Relaxed structures from a DFT study of these cases:
- Ta in place of one Ru atom 1.3 Å below the Al-terminated RuAl(100) surface
- Ta in place of one Ru atom 4.3 Å below the Al-terminated RuAl(100) surface

They can include metastable forms, forms that only their symmetry keeps from distorting, and reference structures, such as a clean host or a free molecule. Many lattices were held, and may come from another functional. Learned potentials proposed many of the starting structures, and made any amorphous part.

A slab (40 Al, 31 Ru and 1 Ta atoms), relaxed in rev-vdW-DF2 with the first 24 atoms held:
72
Lattice="8.4615 0 0 0 8.4615 0 0 0 25.5" pbc="T T F"
Al 0 0 5.5
Al 4.231 0 5.5
Al 2.115 2.115 5.5
Al 6.346 2.115 5.5
Al 0 4.231 5.5
Al 4.231 4.231 5.5
Al 2.115 6.346 5.5
Al 6.346 6.346 5.5
Ru 2.115 0 6.996
Ru 6.346 0 6.996
Ru 0 2.115 6.996
Ru 4.231 2.115 6.996
Ru 2.115 4.231 6.996
Ru 6.346 4.231 6.996
Ru 0 6.346 6.996
Ru 4.231 6.346 6.996
Al 0 0 8.492
Al 4.231 0 8.492
Al 2.115 2.115 8.492
Al 6.346 2.115 8.492
Al 0 4.231 8.492
Al 4.231 4.231 8.492
Al 2.115 6.346 8.492
Al 6.346 6.346 8.492
Ru 2.115 0 9.99
Ru 6.346 0 9.993
Ru 0.002 2.113 9.989
Ru 4.229 2.113 9.989
Ru 2.115 4.231 9.993
Ru 6.346 4.231 9.975
Ru 0.002 6.348 9.989
Ru 4.229 6.348 9.989
Al 0.038 0 11.483
Al 4.193 0 11.483
Al 2.115 2.078 11.483
Al 6.346 2.14 11.475
Al 4.255 4.231 11.475
Al 8.437 4.231 11.475
Al 6.346 6.321 11.475
Al 2.115 6.384 11.483
Ru 6.347 0 12.9
Ru 2.115 4.231 12.9
Ru 0.001 2.114 12.987
Ru 4.229 2.114 12.987
Ru 6.346 4.23 12.992
Ru 0.001 6.348 12.987
Ru 4.229 6.348 12.987
Ru 2.116 0 13.267
Al 4.429 0 14.397
Al 8.264 0 14.398
Al 2.114 2.313 14.398
Al 2.115 6.148 14.398
Al 6.346 2.116 14.454
Al 4.231 4.231 14.454
Al 8.461 4.231 14.454
Al 6.346 6.346 14.454
Ta 2.118 0 15.815
Ru 6.345 4.231 16.027
Ru 6.346 0 16.091
Ru 0.078 2.037 16.065
Ru 4.151 2.036 16.065
Ru 2.115 4.231 16.09
Ru 0.078 6.425 16.065
Ru 4.151 6.425 16.064
Al 6.346 2.138 17.28
Al 4.253 4.231 17.28
Al 8.439 4.231 17.279
Al 6.346 6.324 17.279
Al 4.301 0 17.459
Al 8.392 0 17.456
Al 2.114 2.186 17.458
Al 2.115 6.276 17.458

A slab (40 Al, 31 Ru and 1 Ta atoms), relaxed in rev-vdW-DF2 with the first 24 atoms held:
72
Lattice="8.4615 0 0 0 8.4615 0 0 0 25.5" pbc="T T F"
Al 0 0 5.5
Al 4.231 0 5.5
Al 2.115 2.115 5.5
Al 6.346 2.115 5.5
Al 0 4.231 5.5
Al 4.231 4.231 5.5
Al 2.115 6.346 5.5
Al 6.346 6.346 5.5
Ru 2.115 0 6.996
Ru 6.346 0 6.996
Ru 0 2.115 6.996
Ru 4.231 2.115 6.996
Ru 2.115 4.231 6.996
Ru 6.346 4.231 6.996
Ru 0 6.346 6.996
Ru 4.231 6.346 6.996
Al 0 0 8.492
Al 4.231 0 8.492
Al 2.115 2.115 8.492
Al 6.346 2.115 8.492
Al 0 4.231 8.492
Al 4.231 4.231 8.492
Al 2.115 6.346 8.492
Al 6.346 6.346 8.492
Ru 0 2.115 9.934
Ru 4.231 6.346 9.934
Ru 2.118 0.003 9.989
Ru 6.343 0.003 9.99
Ru 4.231 2.115 9.997
Ru 2.119 4.228 9.989
Ru 6.343 4.228 9.99
Ru 0 6.346 10.179
Al 0 0.148 11.406
Al 0 4.083 11.405
Al 2.264 6.347 11.405
Al 6.198 6.347 11.406
Al 4.231 0.017 11.511
Al 2.133 2.116 11.511
Al 6.33 2.116 11.511
Al 4.231 4.214 11.511
Ta 0.001 6.346 12.942
Ru 0.001 2.116 12.999
Ru 4.232 2.116 13.025
Ru 2.024 4.324 13.001
Ru 6.439 4.324 13.001
Ru 4.231 6.347 12.999
Ru 2.024 8.37 13
Ru 6.44 8.369 13.001
Al 4.232 0.001 14.479
Al 2.117 2.116 14.479
Al 6.346 2.116 14.479
Al 4.231 4.23 14.479
Al 0.001 0.145 14.566
Al 0.001 4.087 14.566
Al 2.26 6.347 14.566
Al 6.203 6.347 14.565
Ru 0.001 6.347 15.839
Ru 0.001 2.116 16.131
Ru 4.231 2.116 16.056
Ru 2.109 4.238 16.079
Ru 6.353 4.238 16.078
Ru 4.231 6.347 16.131
Ru 2.109 8.456 16.079
Ru 6.353 8.456 16.079
Al 4.231 0.011 17.329
Al 2.126 2.117 17.329
Al 6.337 2.117 17.329
Al 4.231 4.222 17.328
Al 0 4.282 17.329
Al 2.066 6.348 17.33
Al 6.397 6.347 17.329
Al 0.001 8.412 17.329
